Relaxed crystal structures

Au2ZrOSe4 (P63/mmc), relaxed in r2SCAN+rVV10:
{"group": "P6_3/mmc", "cell": {"a": 3.737, "c": 25.726}, "sites": [["Au", "4f", "1/3", "2/3", 0.1058], ["Zr", "2b", 0, 0, 0.25], ["O", "2c", "1/3", "2/3", 0.25], ["Se", "4e", 0, 0, 0.0455], ["Se", "4f", "1/3", "2/3", 0.6691]]}

Au2ZrOSe4 (P21/m), relaxed in r2SCAN+rVV10:
{"group": "P2_1/m", "cell": {"a": 6.31, "b": 3.684, "c": 31.606, "beta": 93.43}, "sites": [["Zr", "2e", 0.0981, 0.25, 0.0455], ["Zr", "2e", 0.5979, 0.75, 0.0455], ["O", "2e", 0.4245, 0.25, 0.0234], ["O", "2e", 0.925, 0.75, 0.0234], ["Se", "2e", 0.7799, 0.25, 0.0979], ["Se", "2e", 0.2797, 0.75, 0.0983], ["Se", "2e", 0.4908, 0.25, 0.2033], ["Se", "2e", 0.7266, 0.75, 0.1996], ["Se", "2e", 0.0225, 0.25, 0.268], ["Au", "2e", 0.2158, 0.75, 0.3071], ["Au", "2e", 0.7146, 0.25, 0.3106], ["Se", "2e", 0.3955, 0.25, 0.349], ["Au", "2e", 0.0708, 0.25, 0.4362], ["Au", "2e", 0.5705, 0.75, 0.436], ["Se", "2e", 0.8854, 0.75, 0.3953], ["Se", "2e", 0.2567, 0.75, 0.477]]}

Au2ZrOSe4 (P21/m), relaxed in r2SCAN+rVV10:
{"group": "P2_1/m", "cell": {"a": 9.654, "b": 3.681, "c": 13.035, "beta": 129.76}, "sites": [["Zr", "2e", 0.1756, 0.25, 0.0465], ["O", "2e", 0.105, 0.75, 0.0807], ["Se", "2e", 0.4252, 0.75, 0.0803], ["Se", "2e", 0.1398, 0.75, 0.8607], ["Au", "2e", 0.1824, 0.75, 0.6958], ["Se", "2e", 0.1871, 0.75, 0.5123], ["Au", "2e", 0.4118, 0.25, 0.599], ["Se", "2e", 0.6317, 0.75, 0.6792]]}

Au2ZrOSe4 (P21/m), relaxed in r2SCAN+rVV10:
{"group": "P2_1/m", "cell": {"a": 6.104, "b": 3.618, "c": 16.341, "beta": 97.89}, "sites": [["Zr", "2e", 0.7819, 0.25, 0.9616], ["O", "2e", 0.872, 0.75, 0.0247], ["Se", "2e", 0.4468, 0.75, 0.8873], ["Se", "2e", 0.7821, 0.75, 0.8313], ["Se", "2e", 0.8389, 0.75, 0.2855], ["Au", "2e", 0.0401, 0.25, 0.3693], ["Au", "2e", 0.5391, 0.75, 0.368], ["Se", "2e", 0.2429, 0.75, 0.4523]]}

ZrOSe2 (P21/m), no spin, relaxed in r2SCAN+rVV10:
{"group": "P2_1/m", "cell": {"a": 6.01, "b": 3.583, "c": 7.589, "beta": 91.36}, "sites": [["Zr", "2e", 0.7904, 0.25, 0.9172], ["O", "2e", 0.8612, 0.75, 0.0531], ["Se", "2e", 0.4787, 0.75, 0.7518], ["Se", "2e", 0.8418, 0.75, 0.6408]]}

Au2ZrOSe4 (Pm), relaxed in r2SCAN+rVV10:
{"group": "Pm", "cell": {"a": 7.344, "b": 3.758, "c": 7.18, "beta": 91.86}, "sites": [["Zr", "1a", 0.99, 0, 0.005], ["O", "1b", 0.024, 0.5, 1.0655], ["Au", "1b", 0.5079, 0.5, -0.0151], ["Au", "1b", -0.0297, 0.5, 0.5027], ["Se", "1a", 0.3553, 0, 0.1432], ["Se", "1a", 0.6536, 0, 0.8136], ["Se", "1a", 0.8014, 0, 0.3469], ["Se", "1a", 0.1427, 0, 0.6552]]}

ZrOSe (R-3m), no spin, relaxed in r2SCAN+rVV10:
{"group": "R-3m", "cell": {"a": 3.656, "c": 27.97}, "sites": [["Zr", "6c", 0, 0, 0.3848], ["O", "6c", 0, 0, 0.3069], ["Se", "6c", 0, 0, 0.1109]]}

Au2ZrOSe4 (P1), relaxed in r2SCAN+rVV10:
{"group": "P1", "cell": {"a": 6.315, "b": 7.32, "c": 33.105, "alpha": 88.29, "beta": 88.29, "gamma": 89.98}, "sites": [["Zr", "1a", 0.083, 0, 0.0432], ["Zr", "1a", 0.083, 0.4997, 0.0432], ["Zr", "1a", 0.5831, 0.2498, 0.0435], ["Zr", "1a", 0.5829, 0.7498, 0.0435], ["Zr", "1a", 0.4293, 0.0113, 0.9563], ["Zr", "1a", 0.4296, 0.5116, 0.9564], ["Zr", "1a", 0.9289, 0.2618, 0.9562], ["Zr", "1a", 0.929, 0.7616, 0.9563], ["O", "1a", 0.4202, 0.0027, 0.0223], ["O", "1a", 0.42, 0.5026, 0.0223], ["O", "1a", 0.9187, 0.2527, 0.0221], ["O", "1a", 0.9192, 0.7528, 0.0221], ["O", "1a", 0.0927, 0.0093, 0.9774], ["O", "1a", 0.0923, 0.5081, 0.9775], ["O", "1a", 0.5922, 0.2589, 0.9774], ["O", "1a", 0.5922, 0.7583, 0.9775], ["Se", "1a", 0.7425, -0.007, 0.0939], ["Se", "1a", 0.7424, 0.493, 0.0939], ["Se", "1a", 0.2404, 0.243, 0.0935], ["Se", "1a", 0.2404, 0.7431, 0.0935], ["Se", "1a", 0.7713, 0.0186, 0.906], ["Se", "1a", 0.7704, 0.5187, 0.9057], ["Se", "1a", 0.2709, 0.2681, 0.9058], ["Se", "1a", 0.2697, 0.7676, 0.9063], ["Au", "1a", 0.5392, 0.2261, 0.219], ["Au", "1a", 0.5392, 0.7261, 0.219], ["Au", "1a", 0.0388, -0.024, 0.2195], ["Au", "1a", 0.0388, 0.476, 0.2195], ["Se", "1a", 0.3689, -0.0187, 0.1807], ["Se", "1a", 0.3689, 0.4813, 0.1807], ["Se", "1a", 0.707, -0.0292, 0.2579], ["Se", "1a", 0.707, 0.4708, 0.2579], ["Au", "1a", 0.3438, -0.0407, 0.3424], ["Au", "1a", 0.3439, 0.4593, 0.3424], ["Au", "1a", 0.8438, 0.2092, 0.3424], ["Au", "1a", 0.8438, 0.7093, 0.3425], ["Se", "1a", 0.1758, 0.2146, 0.3033], ["Se", "1a", 0.1756, 0.7146, 0.3033], ["Se", "1a", 0.5119, 0.204, 0.3814], ["Se", "1a", 0.5117, 0.704, 0.3815], ["Au", "1a", 0.1486, 0.1925, 0.465], ["Au", "1a", 0.1472, 0.6926, 0.4651], ["Au", "1a", 0.6477, -0.0586, 0.4651], ["Au", "1a", 0.6484, 0.4437, 0.4651], ["Se", "1a", -0.0205, -0.052, 0.426], ["Se", "1a", -0.0198, 0.4477, 0.426], ["Se", "1a", 0.3157, -0.063, 0.5042], ["Se", "1a", 0.3163, 0.4373, 0.5041], ["Au", "1a", -0.0496, -0.0744, 0.5884], ["Au", "1a", -0.0492, 0.4271, 0.5885], ["Au", "1a", 0.4571, 0.1799, 0.5845], ["Au", "1a", 0.4428, 0.6738, 0.5904], ["Se", "1a", 0.7951, 0.1825, 0.5475], ["Se", "1a", 0.7726, 0.6812, 0.5511], ["Se", "1a", 0.1307, 0.1715, 0.6248], ["Se", "1a", 0.1106, 0.6709, 0.6292], ["Se", "1a", 0.2044, 0.3839, 0.7249], ["Se", "1a", 0.2364, 0.3157, 0.7938], ["Se", "1a", 0.2004, -0.0021, 0.8027], ["Se", "1a", 0.5411, 0.8841, 0.8146], ["Se", "1a", 0.6691, 0.742, 0.7566], ["Se", "1a", 0.8577, 0.9634, 0.7183], ["Se", "1a", 0.6107, 0.0834, 0.6725], ["Se", "1a", 0.5437, 0.3817, 0.6941]]}

Au2ZrOSe4 (P1), relaxed in r2SCAN+rVV10:
{"group": "P1", "cell": {"a": 6.373, "b": 7.328, "c": 31.512, "alpha": 89.77, "beta": 91.04, "gamma": 89.92}, "sites": [["Zr", "1a", 0.083, 0, 0.045], ["Zr", "1a", 0.083, 0.5, 0.045], ["Zr", "1a", 0.5835, 0.2499, 0.0453], ["Zr", "1a", 0.5833, 0.75, 0.0452], ["Zr", "1a", 0.4085, 0.0018, 0.9542], ["Zr", "1a", 0.4086, 0.5006, 0.9544], ["Zr", "1a", 0.9098, 0.2511, 0.9541], ["Zr", "1a", 0.9084, 0.7515, 0.9542], ["O", "1a", 0.4142, 0.0005, 0.023], ["O", "1a", 0.4143, 0.5003, 0.0231], ["O", "1a", 0.9139, 0.2503, 0.0229], ["O", "1a", 0.9135, 0.7505, 0.023], ["O", "1a", 0.0765, 0.0006, 0.9762], ["O", "1a", 0.0769, 0.5014, 0.9763], ["O", "1a", 0.578, 0.2512, 0.9763], ["O", "1a", 0.5779, 0.7507, 0.9763], ["Se", "1a", 0.7554, -0.001, 0.0979], ["Se", "1a", 0.7554, 0.499, 0.0979], ["Se", "1a", 0.2536, 0.2489, 0.0975], ["Se", "1a", 0.2536, 0.7491, 0.0975], ["Se", "1a", 0.7365, 0.0026, 0.9014], ["Se", "1a", 0.7376, 0.5025, 0.9015], ["Se", "1a", 0.2371, 0.2522, 0.9018], ["Se", "1a", 0.2376, 0.752, 0.9019], ["Au", "1a", 0.5871, 0.2463, 0.2285], ["Au", "1a", 0.5871, 0.7463, 0.2285], ["Au", "1a", 0.0869, -0.0038, 0.229], ["Au", "1a", 0.0869, 0.4962, 0.229], ["Se", "1a", 0.4062, -0.0028, 0.1888], ["Se", "1a", 0.4062, 0.4971, 0.1888], ["Se", "1a", 0.766, -0.0047, 0.2688], ["Se", "1a", 0.766, 0.4954, 0.2688], ["Au", "1a", 0.4245, -0.0067, 0.3568], ["Au", "1a", 0.4245, 0.4933, 0.3568], ["Au", "1a", 0.9245, 0.2433, 0.3568], ["Au", "1a", 0.9245, 0.7433, 0.3569], ["Se", "1a", 0.2455, 0.2442, 0.3163], ["Se", "1a", 0.2453, 0.7442, 0.3163], ["Se", "1a", 0.6034, 0.2424, 0.3973], ["Se", "1a", 0.6034, 0.7424, 0.3973], ["Au", "1a", 0.2612, 0.2403, 0.4844], ["Au", "1a", 0.2598, 0.7404, 0.4843], ["Au", "1a", 0.7609, -0.0107, 0.4843], ["Au", "1a", 0.7606, 0.4916, 0.4842], ["Se", "1a", 0.0818, -0.0084, 0.4438], ["Se", "1a", 0.0819, 0.4909, 0.4438], ["Se", "1a", 0.44, -0.0113, 0.5248], ["Se", "1a", 0.4399, 0.4901, 0.5248], ["Au", "1a", 0.0961, -0.0131, 0.6127], ["Au", "1a", 0.0955, 0.4883, 0.613], ["Au", "1a", 0.6045, 0.2383, 0.6094], ["Au", "1a", 0.588, 0.7375, 0.6144], ["Se", "1a", 0.9282, 0.2388, 0.5705], ["Se", "1a", 0.908, 0.7379, 0.5741], ["Se", "1a", 0.2878, 0.2362, 0.6501], ["Se", "1a", 0.2665, 0.7371, 0.6548], ["Se", "1a", 0.7057, -0.0231, 0.7796], ["Se", "1a", 0.0662, -0.0346, 0.8059], ["Se", "1a", 0.2366, 0.0826, 0.7489], ["Se", "1a", 0.2224, 0.4113, 0.7509], ["Se", "1a", 0.4155, 0.5096, 0.8077], ["Se", "1a", 0.7717, 0.4952, 0.7804], ["Se", "1a", 0.7217, 0.5628, 0.7108], ["Se", "1a", 0.7363, 0.9067, 0.7102]]}

Au2ZrOSe4 (P21/m), relaxed in r2SCAN+rVV10:
{"group": "P2_1/m", "cell": {"a": 7.03, "b": 3.63, "c": 26.426, "beta": 96.42}, "sites": [["Au", "2e", 0.052, 0.25, 0.429], ["Au", "2e", 0.0684, 0.25, 0.226], ["Au", "2e", 0.4438, 0.25, 0.5698], ["Au", "2e", 0.6916, 0.25, 0.2845], ["Zr", "2e", 0.1012, 0.25, 0.9504], ["Zr", "2e", 0.6104, 0.25, 0.9551], ["O", "2e", 0.3714, 0.25, 0.9982], ["O", "2e", 0.8791, 0.25, 0.0017], ["Se", "2e", 0.1068, 0.25, 0.8226], ["Se", "2e", 0.1557, 0.25, 0.6614], ["Se", "2e", 0.1766, 0.25, 0.0994], ["Se", "2e", 0.35, 0.25, 0.3891], ["Se", "2e", 0.4726, 0.25, 0.77], ["Se", "2e", 0.6542, 0.25, 0.0989], ["Se", "2e", 0.7586, 0.25, 0.7228], ["Se", "2e", 0.7617, 0.25, 0.4725]]}
